Relaxed point defects in GeSb2Te4 (R3m)

Each is one defect in a periodic cell, named by the atoms that it adds and removes. Nearby atoms may have rearranged, and its site needn't be the most stable one. Unless it was free, the lattice is the bulk crystal's, which may come from another functional.

Rh in place of one Ge atom (Ge6RhSb14Te28, charge -3), loosely relaxed in r2SCAN+rVV10:
49
Lattice="-10.6073 3.6745 0 -2.1215 11.0235 0 0 -4.8993 -13.9827" pbc="T T T"
Ge -6.393 -1.211 -13.971
Ge -4.218 2.452 -13.964
Te -1.975 -3.745 -12.721
Te -8.586 -0.058 -12.665
Te -2.084 3.817 -12.651
Te -10.61 3.683 -12.564
Te -6.366 3.69 -12.573
Te -4.226 0.009 -12.529
Te -8.474 7.366 -12.547
Te -10.658 1.213 -9.715
Te -6.43 1.204 -9.713
Te -2.125 1.298 -9.741
Te -8.54 4.866 -9.677
Te -4.288 4.907 -9.741
Te -10.633 8.596 -9.748
Te -6.373 8.57 -9.713
Sb -2.151 -1.178 -7.963
Sb -4.253 2.461 -8.004
Sb -2.119 6.113 -7.983
Sb -8.51 2.356 -7.872
Sb -6.379 6.109 -7.939
Sb -10.554 6.162 -7.939
Sb -8.481 9.792 -7.896
Te -4.266 0.029 -5.918
Te -10.596 3.705 -5.878
Te -6.388 3.665 -5.93
Te -2.127 3.667 -5.895
Te -8.449 7.361 -5.902
Te -4.255 7.383 -5.934
Te -10.625 10.979 -5.921
Sb -4.237 4.9 -3.97
Sb -6.43 1.235 -3.878
Sb -2.132 8.583 -3.862
Sb -6.261 8.652 -3.863
Sb -2.113 1.172 -3.84
Sb -8.503 4.902 -3.795
Sb -10.576 8.451 -3.844
Te -4.276 2.453 -2.16
Te -8.471 9.775 -2.166
Te -2.072 6.072 -2.144
Te -6.292 6.199 -2.138
Te -8.648 2.555 -1.898
Te -10.587 5.813 -1.852
Te -3.954 9.926 -1.866
Rh -10.58 3.649 -0.199
Ge -2.129 3.689 -0.03
Ge -8.494 7.346 -0.04
Ge -10.665 11.037 -0.019
Ge -6.373 11.074 -0.021

Rh in place of one Ge atom (Ge6RhSb14Te28, charge -1), relaxed in HSE06:
49
Lattice="-10.6073 3.6745 0 -2.1215 11.0235 0 0 -4.8993 -13.9827" pbc="T T T"
Ge -6.373 -1.173 -13.98
Te -1.901 -3.796 -12.83
Te -2.084 3.933 -12.829
Te -8.562 -0.032 -12.704
Te -4.198 0.039 -12.569
Te -10.634 3.698 -12.627
Te -6.35 3.691 -12.6
Te -8.468 7.377 -12.6
Te -10.667 1.17 -9.683
Te -6.428 1.193 -9.706
Te -8.58 4.849 -9.682
Te -4.273 4.868 -9.671
Te -2.149 1.188 -9.607
Te -10.653 8.516 -9.644
Te -6.408 8.539 -9.603
Sb -8.466 2.489 -8.052
Sb -4.274 2.42 -7.982
Sb -2.129 6.059 -7.983
Sb -2.097 -1.254 -7.924
Sb -10.571 6.133 -7.886
Sb -6.325 6.123 -7.882
Sb -8.468 9.756 -7.872
Te -4.277 -0.019 -5.899
Te -6.408 3.631 -5.916
Te -2.15 3.636 -5.91
Te -4.3 7.307 -5.936
Te -8.463 7.366 -5.937
Te -10.606 3.657 -5.834
Te -10.678 10.976 -5.849
Sb -10.599 8.689 -4.082
Sb -6.26 1.169 -3.961
Sb -2.057 1.18 -3.893
Sb -8.481 4.882 -3.872
Sb -4.253 4.856 -3.945
Sb -6.211 8.593 -3.862
Sb -2.201 8.605 -3.847
Te -8.43 9.788 -2.25
Te -4.234 2.436 -2.202
Te -2.096 6.098 -2.211
Te -6.307 6.164 -2.197
Te -8.624 2.568 -2.045
Te -10.574 5.885 -2.024
Te -3.939 9.973 -1.938
Rh -10.535 3.711 -0.37
Ge -2.107 3.68 -0.056
Ge -10.632 11.052 -0.094
Ge -8.475 7.347 -0.02
Ge -4.218 7.366 -0.043
Ge -6.376 11.052 -0.04

Rh in place of one Ge atom (Ge6RhSb14Te28, charge -3), relaxed in HSE06:
49
Lattice="-10.6073 3.6745 0 -2.1215 11.0235 0 0 -4.8993 -13.9827" pbc="T T T"
Ge -4.217 2.452 -13.97
Te -1.974 -3.751 -12.8
Te -8.598 -0.06 -12.726
Te -2.088 3.824 -12.705
Te -4.226 0.011 -12.553
Te -10.618 3.68 -12.593
Te -6.368 3.699 -12.601
Te -8.484 7.388 -12.581
Te -2.128 1.285 -9.667
Te -4.288 4.896 -9.664
Te -10.638 8.596 -9.679
Te -10.651 1.2 -9.644
Te -6.417 1.207 -9.633
Te -8.541 4.879 -9.608
Te -6.382 8.58 -9.625
Sb -4.247 2.457 -7.971
Sb -2.111 6.105 -7.953
Sb -2.148 -1.194 -7.938
Sb -6.385 6.1 -7.905
Sb -10.54 6.166 -7.911
Sb -8.509 2.334 -7.82
Sb -8.473 9.795 -7.847
Te -4.262 0.022 -5.905
Te -10.6 3.711 -5.872
Te -6.391 3.669 -5.916
Te -2.127 3.677 -5.88
Te -8.456 7.367 -5.902
Te -4.265 7.376 -5.927
Te -10.632 10.992 -5.923
Sb -4.223 4.899 -3.994
Sb -6.403 1.221 -3.896
Sb -6.262 8.634 -3.877
Sb -2.145 8.59 -3.869
Sb -2.095 1.169 -3.833
Sb -8.515 4.909 -3.795
Sb -10.569 8.459 -3.845
Te -4.267 2.454 -2.218
Te -2.071 6.087 -2.2
Te -6.301 6.206 -2.195
Te -8.469 9.774 -2.231
Te -8.673 2.574 -1.954
Te -10.587 5.76 -1.868
Te -3.916 9.946 -1.896
Rh -10.578 3.648 -0.26
Ge -6.4 3.704 -0.002
Ge -2.134 3.688 -0.045
Ge -8.493 7.345 -0.049
Ge -10.671 11.036 -0.023
Ge -6.383 11.076 -0.04

Rh in place of one Ge atom (Ge6RhSb14Te28, atomic moments summing to 0.7 μB), loosely relaxed in HSE06:
49
Lattice="-10.6073 3.6745 0 -2.1215 11.0235 0 0 -4.8993 -13.9827" pbc="T T T"
Te -1.899 -3.784 -12.847
Te -8.611 -0.069 -12.767
Te -2.1 3.935 -12.838
Te -4.216 0.029 -12.574
Te -10.623 3.715 -12.61
Te -6.357 3.678 -12.593
Te -8.455 7.364 -12.602
Te -10.651 1.206 -9.688
Te -6.404 1.198 -9.715
Te -8.524 4.871 -9.672
Te -4.244 4.876 -9.683
Te -2.148 1.193 -9.623
Te -10.627 8.528 -9.649
Te -6.399 8.532 -9.62
Sb -8.458 2.472 -8.052
Sb -4.248 2.441 -7.983
Sb -2.122 6.075 -7.971
Sb -2.076 -1.25 -7.922
Sb -10.588 6.112 -7.907
Sb -6.331 6.12 -7.911
Sb -8.483 9.754 -7.934
Te -6.387 3.643 -5.885
Te -10.599 3.665 -5.861
Te -2.127 3.66 -5.935
Te -4.26 7.335 -5.901
Te -8.458 7.366 -5.928
Te -10.63 10.973 -5.851
Te -4.247 0.004 -5.847
Sb -10.596 8.679 -4.054
Sb -6.246 1.198 -3.966
Sb -2.058 1.214 -3.915
Sb -8.482 4.885 -3.868
Sb -4.251 4.869 -3.947
Sb -6.314 8.561 -3.885
Sb -2.14 8.589 -3.875
Te -4.211 2.445 -2.195
Te -6.311 6.13 -2.184
Te -2.081 6.109 -2.207
Te -8.44 9.792 -2.219
Te -8.622 2.561 -2.056
Te -4.069 9.889 -2.088
Te -10.571 5.906 -2.037
Rh -10.564 3.701 -0.388
Ge -2.099 3.695 -0.052
Ge -10.627 11.061 -0.078
Ge -6.372 3.694 -0.014
Ge -8.501 7.359 -0.024
Ge -4.235 7.368 -0.028
Ge -6.363 11.033 -0.036

Ru in place of one Ge atom (Ge6RuSb14Te28), loosely relaxed in r2SCAN+rVV10:
49
Lattice="-10.6073 3.6745 0 -2.1215 11.0235 0 0 -4.8993 -13.9827" pbc="T T T"
Ge -4.25 2.447 -13.979
Ge -8.536 2.482 -13.977
Te -1.899 -3.768 -12.763
Te -2.11 3.926 -12.754
Te -8.687 -0.111 -12.733
Te -10.638 3.732 -12.556
Te -6.362 3.669 -12.56
Te -8.463 7.358 -12.561
Te -4.244 -0.001 -12.539
Te -10.673 1.223 -9.773
Te -6.408 1.195 -9.761
Te -4.232 4.89 -9.76
Te -2.162 1.212 -9.675
Te -8.52 4.879 -9.712
Te -10.663 8.549 -9.739
Te -6.409 8.531 -9.689
Sb -8.483 2.442 -8.065
Sb -4.25 2.446 -7.985
Sb -2.133 6.099 -8.009
Sb -8.52 9.759 -7.974
Sb -2.095 -1.224 -7.94
Sb -10.6 6.118 -7.929
Sb -6.351 6.129 -7.944
Te -6.398 3.644 -5.856
Te -10.604 3.676 -5.877
Te -2.122 3.686 -5.942
Te -4.268 7.342 -5.861
Te -8.464 7.374 -5.915
Te -4.244 0.004 -5.828
Te -10.607 10.996 -5.842
Sb -10.593 8.659 -3.98
Sb -6.284 1.225 -3.91
Sb -2.077 1.225 -3.906
Sb -8.488 4.906 -3.858
Sb -4.258 4.88 -3.927
Sb -6.368 8.554 -3.865
Sb -2.142 8.586 -3.856
Te -4.208 2.446 -2.112
Te -6.313 6.134 -2.12
Te -2.088 6.107 -2.127
Te -8.451 9.794 -2.107
Te -8.627 2.562 -2.008
Te -10.56 5.938 -1.992
Te -4.061 9.905 -2.027
Ru -10.593 3.698 -0.299
Ge -6.389 3.667 -0.009
Ge -2.115 3.706 -0.03
Ge -6.372 11.038 -0.006
Ge -10.632 11.064 -0.048

Ru in place of one Ge atom (Ge6RuSb14Te28, charge -2), loosely relaxed in r2SCAN+rVV10:
49
Lattice="-10.6073 3.6745 0 -2.1215 11.0235 0 0 -4.8993 -13.9827" pbc="T T T"
Ge -4.211 2.416 -13.969
Te -1.906 -3.796 -12.768
Te -8.676 -0.12 -12.754
Te -2.092 3.814 -12.668
Te -4.238 -0.04 -12.55
Te -10.602 3.7 -12.562
Te -6.35 3.667 -12.6
Te -8.456 7.354 -12.577
Te -2.155 1.353 -9.795
Te -4.258 4.951 -9.766
Te -10.635 8.609 -9.779
Te -6.394 1.222 -9.734
Te -10.653 1.279 -9.743
Te -8.487 4.886 -9.685
Te -6.375 8.568 -9.704
Sb -2.098 -1.181 -7.992
Sb -4.223 2.502 -8.036
Sb -10.579 6.133 -8.008
Sb -2.105 6.128 -7.984
Sb -8.49 9.769 -7.973
Sb -8.467 2.337 -7.889
Sb -6.377 6.098 -7.936
Te -2.104 3.717 -5.957
Te -4.233 0.067 -5.854
Te -10.602 3.711 -5.907
Te -6.379 3.696 -5.893
Te -8.467 7.378 -5.925
Te -4.246 7.435 -5.939
Te -10.603 10.991 -5.92
Sb -4.233 4.922 -3.994
Sb -6.301 1.194 -3.929
Sb -2.052 1.258 -3.877
Sb -10.597 8.46 -3.872
Sb -6.39 8.567 -3.92
Sb -2.118 8.574 -3.911
Sb -8.518 4.907 -3.82
Te -4.225 2.461 -2.167
Te -2.063 6.078 -2.156
Te -6.304 6.158 -2.15
Te -8.484 9.744 -2.146
Te -8.618 2.52 -1.99
Te -4.035 9.868 -2.026
Te -10.56 5.74 -1.834
Ru -12.717 14.6 -0.255
Ge -2.093 3.681 -0.057
Ge -8.5 7.371 -0.057
Ge -6.356 11.038 -0.062
Ge -6.398 3.643 -0.03
Ge -10.648 11.028 -0.026

Ru in place of one Ge atom (Ge6RuSb14Te28, charge -4), loosely relaxed in r2SCAN+rVV10:
49
Lattice="-10.6073 3.6745 0 -2.1215 11.0235 0 0 -4.8993 -13.9827" pbc="T T T"
Te -1.948 -3.762 -12.767
Te -8.576 -0.052 -12.695
Te -2.071 3.801 -12.67
Te -4.211 0 -12.577
Te -10.607 3.686 -12.609
Te -6.371 3.696 -12.63
Te -8.465 7.368 -12.581
Te -10.668 1.194 -9.757
Te -2.134 1.334 -9.77
Te -4.314 4.912 -9.795
Te -10.66 8.595 -9.794
Te -6.431 1.209 -9.744
Te -8.566 4.862 -9.716
Te -6.396 8.61 -9.739
Sb -4.262 2.474 -8.051
Sb -2.166 -1.177 -8.015
Sb -6.4 6.103 -7.984
Sb -2.12 6.104 -8.021
Sb -10.538 6.177 -7.956
Sb -8.525 2.338 -7.902
Sb -8.496 9.795 -7.91
Te -4.28 0.039 -5.981
Te -6.406 3.686 -5.973
Te -8.451 7.383 -5.952
Te -4.281 7.387 -6
Te -10.648 10.984 -5.956
Te -10.614 3.701 -5.894
Te -2.123 3.673 -5.925
Sb -4.229 4.91 -4.032
Sb -6.392 1.228 -3.922
Sb -10.553 8.439 -3.879
Sb -2.175 8.587 -3.872
Sb -6.223 8.672 -3.903
Sb -2.095 1.133 -3.825
Sb -8.514 4.929 -3.811
Te -4.275 2.452 -2.194
Te -2.068 6.056 -2.17
Te -6.281 6.226 -2.187
Te -8.465 9.766 -2.207
Te -8.663 2.57 -1.926
Te -10.563 5.723 -1.805
Te -3.866 9.948 -1.804
Ru -10.547 3.624 -0.175
Ge -2.106 3.689 -0.081
Ge -8.49 7.364 -0.091
Ge -10.667 11.037 -0.06
Ge -6.368 11.076 -0.065
Ge -6.39 3.681 -0.017
Ge -4.206 7.336 -0.026

Ru in place of one Ge atom (Ge6RuSb14Te28, charge -3, atomic moments summing to 0.6 μB), loosely relaxed in r2SCAN+rVV10:
49
Lattice="-10.6073 3.6745 0 -2.1215 11.0235 0 0 -4.8993 -13.9827" pbc="T T T"
Te -1.934 -3.788 -12.755
Te -8.626 -0.089 -12.712
Te -2.09 3.821 -12.676
Te -4.235 -0.016 -12.558
Te -10.612 3.691 -12.579
Te -6.362 3.681 -12.607
Te -8.467 7.361 -12.579
Te -10.663 1.239 -9.757
Te -2.144 1.337 -9.78
Te -4.28 4.937 -9.775
Te -10.645 8.606 -9.783
Te -6.415 1.216 -9.736
Te -8.525 4.874 -9.694
Te -6.38 8.588 -9.72
Sb -2.133 -1.172 -7.996
Sb -4.242 2.485 -8.042
Sb -6.384 6.104 -7.955
Sb -2.112 6.125 -7.999
Sb -10.56 6.163 -7.978
Sb -8.501 2.342 -7.892
Sb -8.486 9.783 -7.933
Te -4.261 7.422 -5.96
Te -4.252 0.054 -5.912
Te -10.606 3.712 -5.903
Te -6.395 3.688 -5.93
Te -2.118 3.704 -5.943
Te -8.459 7.382 -5.938
Te -10.624 10.987 -5.937
Sb -4.238 4.92 -4.005
Sb -6.356 1.206 -3.926
Sb -2.072 1.219 -3.86
Sb -10.581 8.448 -3.882
Sb -6.316 8.617 -3.892
Sb -2.135 8.583 -3.889
Sb -8.527 4.913 -3.812
Te -4.257 2.457 -2.183
Te -2.067 6.067 -2.159
Te -6.3 6.185 -2.163
Te -8.486 9.757 -2.171
Te -8.645 2.539 -1.946
Te -3.964 9.91 -1.926
Te -10.576 5.747 -1.828
Ru -10.576 3.61 -0.224
Ge -2.112 3.684 -0.062
Ge -8.499 7.366 -0.066
Ge -6.37 11.062 -0.06
Ge -6.396 3.663 -0.021
Ge -4.215 7.327 -0.002
Ge -10.667 11.03 -0.041

Ru in place of one Ge atom (Ge6RuSb14Te28, charge -1, atomic moments summing to 0.6 μB), loosely relaxed in r2SCAN+rVV10:
49
Lattice="-10.6073 3.6745 0 -2.1215 11.0235 0 0 -4.8993 -13.9827" pbc="T T T"
Ge -4.225 2.424 -13.971
Te -1.898 -3.783 -12.773
Te -8.675 -0.116 -12.744
Te -2.098 3.867 -12.717
Te -10.614 3.714 -12.568
Te -6.35 3.665 -12.577
Te -8.456 7.358 -12.571
Te -4.241 -0.022 -12.545
Te -10.65 1.243 -9.751
Te -4.242 4.915 -9.766
Te -10.643 8.584 -9.77
Te -6.4 1.206 -9.746
Te -2.152 1.272 -9.744
Te -8.493 4.88 -9.701
Te -6.383 8.55 -9.708
Sb -2.09 -1.204 -7.982
Sb -4.231 2.47 -8.018
Sb -10.581 6.122 -7.988
Sb -6.363 6.111 -7.953
Sb -2.111 6.11 -7.996
Sb -8.501 9.765 -7.982
Sb -8.47 2.376 -7.949
Te -10.599 3.693 -5.9
Te -6.379 3.674 -5.887
Te -2.106 3.696 -5.947
Te -8.464 7.371 -5.918
Te -4.248 7.385 -5.904
Te -10.601 11.01 -5.917
Te -4.242 0.026 -5.843
Sb -4.234 4.897 -3.963
Sb -6.297 1.204 -3.934
Sb -2.075 1.226 -3.894
Sb -10.59 8.549 -3.907
Sb -6.376 8.552 -3.901
Sb -2.121 8.582 -3.899
Sb -8.494 4.897 -3.844
Te -4.214 2.448 -2.144
Te -6.306 6.141 -2.138
Te -2.072 6.093 -2.142
Te -8.457 9.769 -2.132
Te -8.619 2.537 -2.005
Te -4.04 9.889 -2.03
Te -10.563 5.841 -1.921
Ru -10.587 3.644 -0.289
Ge -6.395 3.652 -0.026
Ge -2.105 3.694 -0.045
Ge -8.506 7.372 -0.027
Ge -10.637 11.045 -0.037
Ge -6.356 11.037 -0.033

Ru in place of one Ge atom (Ge6RuSb14Te28), relaxed in HSE06:
49
Lattice="-10.6073 3.6745 0 -2.1215 11.0235 0 0 -4.8993 -13.9827" pbc="T T T"
Ge -4.23 2.467 -13.955
Te -1.924 -3.755 -12.823
Te -8.693 -0.1 -12.794
Te -2.109 3.908 -12.781
Te -10.645 3.714 -12.582
Te -6.362 3.676 -12.576
Te -8.487 7.361 -12.589
Te -4.259 0.011 -12.548
Te -10.657 1.229 -9.702
Te -6.393 1.205 -9.719
Te -8.506 4.894 -9.658
Te -4.214 4.891 -9.666
Te -2.162 1.201 -9.626
Te -10.635 8.537 -9.634
Te -6.419 8.528 -9.618
Sb -8.466 2.483 -8.088
Sb -4.26 2.458 -7.953
Sb -2.054 -1.244 -7.943
Sb -10.632 6.086 -7.906
Sb -6.319 6.137 -7.879
Sb -2.119 6.072 -7.935
Sb -8.499 9.751 -7.946
Te -2.127 3.687 -5.954
Te -6.381 3.649 -5.87
Te -10.608 3.671 -5.879
Te -8.458 7.374 -5.904
Te -4.263 7.35 -5.881
Te -4.241 0.019 -5.802
Te -10.604 10.994 -5.805
Sb -6.195 1.209 -3.965
Sb -4.27 4.883 -3.959
Sb -10.611 8.741 -4.037
Sb -2.036 1.213 -3.877
Sb -6.427 8.517 -3.935
Sb -8.515 4.872 -3.83
Sb -2.148 8.609 -3.828
Te -4.182 2.455 -2.179
Te -6.342 6.121 -2.183
Te -2.1 6.137 -2.195
Te -8.445 9.808 -2.208
Te -4.053 9.918 -2.052
Te -8.686 2.581 -2.009
Te -10.568 5.86 -1.985
Ru -10.611 3.686 -0.376
Ge -6.414 3.687 -0.002
Ge -2.137 3.692 -0.017
Ge -8.521 7.356 0.001
Ge -10.66 11.048 -0.034
Ge -6.371 11.052 -0.007

Ru in place of one Ge atom (Ge6RuSb14Te28, charge -1, atomic moments summing to 0.6 μB), relaxed in HSE06:
49
Lattice="-10.6073 3.6745 0 -2.1215 11.0235 0 0 -4.8993 -13.9827" pbc="T T T"
Ge -4.218 2.449 -13.966
Te -1.906 -3.781 -12.849
Te -8.689 -0.104 -12.802
Te -2.103 3.86 -12.739
Te -4.245 0.001 -12.566
Te -10.62 3.716 -12.597
Te -6.357 3.679 -12.598
Te -8.468 7.385 -12.599
Te -10.64 1.236 -9.661
Te -6.386 1.218 -9.665
Te -2.142 1.259 -9.67
Te -4.234 4.9 -9.681
Te -10.628 8.581 -9.67
Te -8.487 4.906 -9.632
Te -6.385 8.555 -9.637
Sb -2.073 -1.243 -7.967
Sb -4.224 2.478 -7.975
Sb -10.586 6.09 -7.965
Sb -8.49 9.765 -7.95
Sb -8.456 2.357 -7.892
Sb -6.371 6.099 -7.922
Sb -2.103 6.084 -7.936
Te -10.6 3.693 -5.898
Te -6.366 3.679 -5.888
Te -2.102 3.711 -5.936
Te -8.464 7.38 -5.906
Te -4.247 7.381 -5.897
Te -10.595 11.029 -5.926
Te -4.235 0.034 -5.816
Sb -6.236 1.184 -3.997
Sb -4.223 4.888 -3.985
Sb -6.427 8.505 -3.969
Sb -2.046 1.22 -3.879
Sb -10.601 8.595 -3.914
Sb -2.13 8.594 -3.905
Sb -8.514 4.877 -3.836
Te -4.2 2.449 -2.209
Te -6.326 6.131 -2.2
Te -2.077 6.122 -2.201
Te -8.461 9.778 -2.22
Te -8.644 2.549 -2.051
Te -4.037 9.899 -2.079
Te -10.569 5.779 -1.933
Ru -10.591 3.625 -0.364
Ge -6.411 3.683 -0.034
Ge -2.117 3.688 -0.05
Ge -8.506 7.368 -0.044
Ge -10.653 11.051 -0.029
Ge -6.361 11.052 -0.041

Ru in place of one Ge atom (Ge6RuSb14Te28, charge -2), relaxed in HSE06:
49
Lattice="-10.6073 3.6745 0 -2.1215 11.0235 0 0 -4.8993 -13.9827" pbc="T T T"
Ge -4.206 2.44 -13.958
Te -1.93 -3.792 -12.841
Te -8.68 -0.108 -12.801
Te -2.102 3.813 -12.691
Te -4.242 -0.007 -12.573
Te -10.607 3.712 -12.601
Te -6.362 3.687 -12.624
Te -8.47 7.398 -12.61
Te -6.376 1.24 -9.651
Te -2.141 1.341 -9.732
Te -4.25 4.931 -9.68
Te -10.618 8.614 -9.677
Te -10.638 1.258 -9.644
Te -8.476 4.922 -9.616
Te -6.367 8.579 -9.639
Sb -2.076 -1.244 -7.997
Sb -4.214 2.503 -8.007
Sb -10.587 6.091 -8.011
Sb -8.464 9.77 -7.955
Sb -6.394 6.075 -7.907
Sb -2.101 6.084 -7.917
Sb -8.451 2.283 -7.8
Te -10.602 3.715 -5.908
Te -6.369 3.706 -5.904
Te -2.103 3.738 -5.942
Te -8.47 7.389 -5.913
Te -4.236 7.43 -5.933
Te -10.592 10.991 -5.921
Te -4.221 0.072 -5.822
Sb -6.221 1.171 -4.006
Sb -4.215 4.912 -4.028
Sb -6.457 8.5 -4.002
Sb -10.611 8.498 -3.853
Sb -2.123 8.594 -3.917
Sb -2.016 1.243 -3.841
Sb -8.545 4.874 -3.797
Te -4.203 2.467 -2.228
Te -6.334 6.147 -2.213
Te -2.068 6.113 -2.217
Te -8.49 9.755 -2.242
Te -4.019 9.89 -2.065
Te -8.66 2.537 -2.022
Te -10.576 5.692 -1.846
Ru -10.603 3.569 -0.329
Ge -2.109 3.684 -0.064
Ge -8.506 7.372 -0.077
Ge -6.365 11.06 -0.066
Ge -6.415 3.684 -0.042
Ge -10.67 11.041 -0.014

Ru in place of one Ge atom (Ge6RuSb14Te28, charge -3, atomic moments summing to 0.6 μB), relaxed in HSE06:
49
Lattice="-10.6073 3.6745 0 -2.1215 11.0235 0 0 -4.8993 -13.9827" pbc="T T T"
Te -1.933 -3.791 -12.834
Te -8.617 -0.066 -12.752
Te -2.106 3.796 -12.696
Te -4.232 -0.003 -12.585
Te -10.616 3.701 -12.612
Te -6.366 3.697 -12.642
Te -8.474 7.399 -12.608
Te -10.662 1.223 -9.67
Te -2.157 1.326 -9.704
Te -4.303 4.923 -9.703
Te -10.669 8.61 -9.704
Te -6.413 1.235 -9.649
Te -8.528 4.914 -9.634
Te -6.395 8.602 -9.631
Sb -2.095 -1.217 -8.012
Sb -4.245 2.489 -8.019
Sb -2.119 6.078 -7.957
Sb -6.414 6.084 -7.922
Sb -10.539 6.162 -7.949
Sb -8.476 9.774 -7.897
Sb -8.489 2.302 -7.822
Te -8.488 7.396 -5.954
Te -4.262 0.053 -5.879
Te -10.618 3.717 -5.896
Te -6.402 3.707 -5.927
Te -2.124 3.72 -5.926
Te -4.275 7.416 -5.942
Te -10.64 10.999 -5.94
Sb -4.215 4.914 -4.056
Sb -6.255 1.168 -4.02
Sb -10.586 8.483 -3.871
Sb -6.339 8.565 -3.907
Sb -2.148 8.604 -3.887
Sb -2.029 1.208 -3.82
Sb -8.545 4.908 -3.803
Te -8.49 9.769 -2.254
Te -4.23 2.459 -2.246
Te -2.074 6.099 -2.22
Te -6.33 6.177 -2.218
Te -8.645 2.554 -2.025
Te -3.913 9.939 -1.933
Te -10.572 5.69 -1.83
Ru -10.568 3.584 -0.291
Ge -2.112 3.685 -0.077
Ge -8.494 7.37 -0.078
Ge -6.374 11.068 -0.079
Ge -6.405 3.695 -0.028
Ge -4.209 7.328 -0.005
Ge -10.679 11.038 -0.031

Ru in place of one Ge atom (Ge6RuSb14Te28, charge -4), relaxed in HSE06:
49
Lattice="-10.6073 3.6745 0 -2.1215 11.0235 0 0 -4.8993 -13.9827" pbc="T T T"
Te -1.919 -3.785 -12.83
Te -8.558 -0.033 -12.71
Te -6.364 3.706 -12.664
Te -2.082 3.785 -12.704
Te -4.21 -0.001 -12.607
Te -10.619 3.687 -12.644
Te -8.472 7.402 -12.619
Te -10.679 1.18 -9.686
Te -6.438 1.236 -9.654
Te -2.157 1.323 -9.691
Te -8.59 4.889 -9.666
Te -4.341 4.916 -9.73
Te -10.705 8.597 -9.714
Te -6.412 8.624 -9.646
Sb -2.127 -1.21 -8.028
Sb -4.268 2.488 -8.029
Sb -6.423 6.089 -7.954
Sb -2.123 6.064 -7.981
Sb -10.518 6.187 -7.926
Sb -8.48 9.8 -7.855
Sb -8.529 2.309 -7.845
Te -4.302 0.045 -5.958
Te -6.426 3.705 -5.957
Te -8.479 7.402 -5.971
Te -4.315 7.38 -5.993
Te -10.677 11.001 -5.962
Te -10.636 3.7 -5.877
Te -2.135 3.683 -5.906
Sb -4.204 4.909 -4.088
Sb -6.291 1.176 -4.005
Sb -10.547 8.465 -3.881
Sb -6.208 8.64 -3.909
Sb -2.06 1.096 -3.779
Sb -8.537 4.946 -3.792
Sb -2.211 8.618 -3.849
Te -4.254 2.447 -2.266
Te -8.465 9.77 -2.279
Te -2.08 6.077 -2.232
Te -6.299 6.236 -2.244
Te -8.625 2.57 -2.028
Te -10.556 5.694 -1.813
Te -3.817 9.963 -1.786
Ru -10.504 3.614 -0.238
Ge -2.104 3.683 -0.101
Ge -8.481 7.362 -0.102
Ge -10.673 11.035 -0.058
Ge -6.372 11.07 -0.091
Ge -6.396 3.706 -0.031
Ge -4.202 7.32 -0.04

W in place of one Sb atom (Ge7Sb13Te28W, charge +3), loosely relaxed in r2SCAN+rVV10:
49
Lattice="-10.6073 3.6745 0 -2.1215 11.0235 0 0 -4.8993 -13.9827" pbc="T T T"
Ge -6.454 -1.26 -13.978
Ge -8.53 2.438 -13.98
Ge -4.301 2.43 -13.969
Ge -10.654 6.107 -13.974
Te -8.512 -0.016 -12.556
Te -4.247 0.006 -12.588
Te -10.658 3.641 -12.571
Te -2.146 3.728 -12.569
Te -8.502 7.32 -12.569
Te -4.287 7.35 -12.551
Te -6.431 3.687 -12.533
Te -10.632 1.211 -9.68
Te -6.35 1.215 -9.666
Te -2.094 1.215 -9.715
Te -4.269 4.841 -9.705
Te -8.504 4.91 -9.664
Te -10.595 8.563 -9.682
Te -6.35 8.562 -9.678
Sb -2.118 -1.235 -7.996
Sb -4.173 2.449 -8.007
Sb -8.375 2.466 -7.978
Sb -2.115 6.163 -8.019
Sb -10.587 6.118 -7.912
Sb -6.34 6.112 -7.909
Sb -8.474 9.774 -7.949
Te -6.348 3.656 -5.899
Te -8.458 7.349 -5.886
Te -4.22 7.358 -5.891
Te -10.59 11.016 -5.875
Te -4.083 0.103 -5.695
Te -2.111 3.492 -5.71
Te -10.787 3.789 -5.709
W -2.136 1.226 -4.091
Sb -8.467 4.867 -3.97
Sb -4.209 4.942 -3.951
Sb -10.599 8.596 -3.955
Sb -6.374 1.209 -3.945
Sb -6.366 8.561 -3.931
Sb -2.12 8.579 -3.888
Te -4.015 2.349 -2.42
Te -10.798 5.993 -2.434
Te -4.213 10.076 -2.379
Te -8.446 2.455 -2.172
Te -6.356 6.135 -2.193
Te -2.126 6.165 -2.177
Te -8.485 9.789 -2.178
Ge -2.163 3.641 -0.021
Ge -6.397 11.001 -0.023
Ge -2.202 11.041 -0.001

W in place of one Sb atom (Ge7Sb13Te28W, charge +1, atomic moments summing to 1.8 μB), loosely relaxed in r2SCAN+rVV10:
49
Lattice="-10.6073 3.6745 0 -2.1215 11.0235 0 0 -4.8993 -13.9827" pbc="T T T"
Ge -4.289 2.413 -13.964
Ge -10.641 6.122 -13.977
Te -8.503 -0.008 -12.571
Te -4.257 0.001 -12.564
Te -10.62 3.665 -12.563
Te -4.269 7.348 -12.555
Te -8.489 7.356 -12.582
Te -6.412 3.688 -12.545
Te -2.132 3.696 -12.549
Te -10.625 1.216 -9.721
Te -2.123 1.211 -9.699
Te -8.511 4.895 -9.688
Te -4.266 4.882 -9.715
Te -10.595 8.554 -9.692
Te -6.39 8.561 -9.676
Te -6.361 1.223 -9.641
Sb -2.131 -1.242 -7.973
Sb -8.402 2.447 -7.968
Sb -4.195 2.467 -7.958
Sb -2.106 6.19 -8.045
Sb -10.596 6.099 -7.915
Sb -6.348 6.114 -7.936
Sb -8.511 9.754 -7.916
Te -6.354 3.664 -5.926
Te -8.483 7.339 -5.903
Te -4.231 7.353 -5.915
Te -10.614 11.029 -5.931
Te -4.118 0.069 -5.769
Te -2.113 3.518 -5.739
Te -10.747 3.761 -5.737
W -2.12 1.232 -4.069
Sb -6.357 1.214 -3.959
Sb -10.605 8.584 -3.951
Sb -8.486 4.874 -3.93
Sb -4.224 4.904 -3.94
Sb -6.346 8.564 -3.933
Sb -2.128 8.577 -3.904
Te -4.069 2.365 -2.374
Te -10.749 6.03 -2.38
Te -4.229 10.004 -2.354
Te -2.115 6.142 -2.153
Te -8.464 9.792 -2.172
Te -8.444 2.449 -2.149
Te -6.335 6.124 -2.143
Ge -6.44 3.682 -0.032
Ge -2.156 3.672 0
Ge -8.509 7.354 -0.013
Ge -6.39 11.016 -0.029
Ge -2.172 11.014 -0.005
